Relaxed structures from a DFT study of rutile TiO2 with 1 Mg for Ti and 1 O vacancy in 8 formula units; lowest arrangement found, (101) film clamped to the lattice of RuO2

They can include metastable forms, forms that only their symmetry keeps from distorting, and reference structures, such as a clean host or a free molecule. Many lattices were held, and may come from another functional. Learned potentials proposed many of the starting structures, and made any amorphous part.

A crystal, started in the rutile structure (1 Mg, 15 O and 7 Ti atoms), relaxed in PBEsol while clamped as a (101) film:
23
Lattice="4.6803 4.5191 -0.0991 4.5545 -4.4132 -0.1058 -4.9245 -0.0375 -5.874" pbc="T T T"
O 1.126 1.365 -5.981
O -1.766 -1.293 -5.944
Ti -0.299 0.02 -5.905
Ti 2.092 2.299 -4.712
O 3.492 0.927 -4.591
O 0.589 -0.839 -4.497
O 0.658 3.618 -4.535
Mg 1.988 -2.204 -4.394
O -1.083 0.937 -4.43
Ti 4.391 0.058 -3.052
O 1.232 1.317 -3.088
O 3.014 3.173 -3.108
Ti -0.31 -0.016 -3.021
O 1.174 -3.16 -2.871
O 3.039 -1.248 -2.92
Ti 2.106 2.153 -1.818
Ti 2.116 -2.227 -1.631
O 5.419 -0.832 -1.592
O 3.583 -3.562 -1.478
O 3.646 1.039 -1.533
O 0.722 -0.887 -1.437
Ti 4.834 -4.138 -0.112
O 1.56 1.502 -0.072

A crystal, started in the rutile structure (1 Mg, 15 O and 7 Ti atoms), relaxed in r2SCAN+rVV10 while clamped as a (101) film:
23
Lattice="4.6672 4.5157 -0.1083 4.5525 -4.4164 -0.1125 -4.9003 -0.0369 -5.8771" pbc="T T T"
Ti -0.08 -4.178 -5.994
O -1.751 -1.296 -5.951
O 1.133 1.364 -6.001
Ti -0.303 0.042 -5.91
Ti 2.099 2.292 -4.72
O 3.49 0.919 -4.612
O 0.609 -0.841 -4.508
O 0.659 3.61 -4.545
Mg 2.004 -2.208 -4.408
O -1.071 0.936 -4.435
Ti 4.403 0.044 -3.062
O 1.239 1.32 -3.085
O 3.018 3.168 -3.122
Ti -0.271 -0.045 -3.028
O 1.179 -3.153 -2.895
O 3.036 -1.249 -2.936
Ti 2.107 2.162 -1.812
Ti 2.129 -2.239 -1.64
O 5.419 -0.831 -1.604
O 3.58 -3.568 -1.491
O 3.645 1.039 -1.539
O 0.722 -0.889 -1.444
O 1.553 1.498 -0.071

A crystal, started in the rutile structure (1 Mg, 15 O and 7 Ti atoms), relaxed in LDA while clamped as a (101) film:
23
Lattice="4.6381 4.4821 -0.1103 4.5215 -4.3785 -0.1144 -4.8815 -0.0414 -5.8141" pbc="T T T"
Ti -0.317 0.04 -5.858
O 1.115 1.346 -5.937
Ti 2.075 2.273 -4.672
O 3.465 0.922 -4.565
O 0.585 -0.844 -4.462
O 0.643 3.576 -4.498
Mg 1.981 -2.187 -4.36
O -1.072 0.929 -4.386
O 1.223 1.299 -3.07
O 2.983 3.146 -3.092
Ti -0.276 -0.045 -2.995
Ti 4.372 0.055 -3.04
O 1.167 -3.14 -2.855
O 3.011 -1.232 -2.904
Ti 2.083 2.14 -1.801
Ti 2.12 -2.214 -1.618
O 5.372 -0.83 -1.589
O 3.559 -3.53 -1.471
O 3.619 1.035 -1.524
O 0.712 -0.886 -1.433
Ti 4.793 -4.107 -0.12
O 3.123 -1.238 -0.084
O 1.552 1.485 -0.07
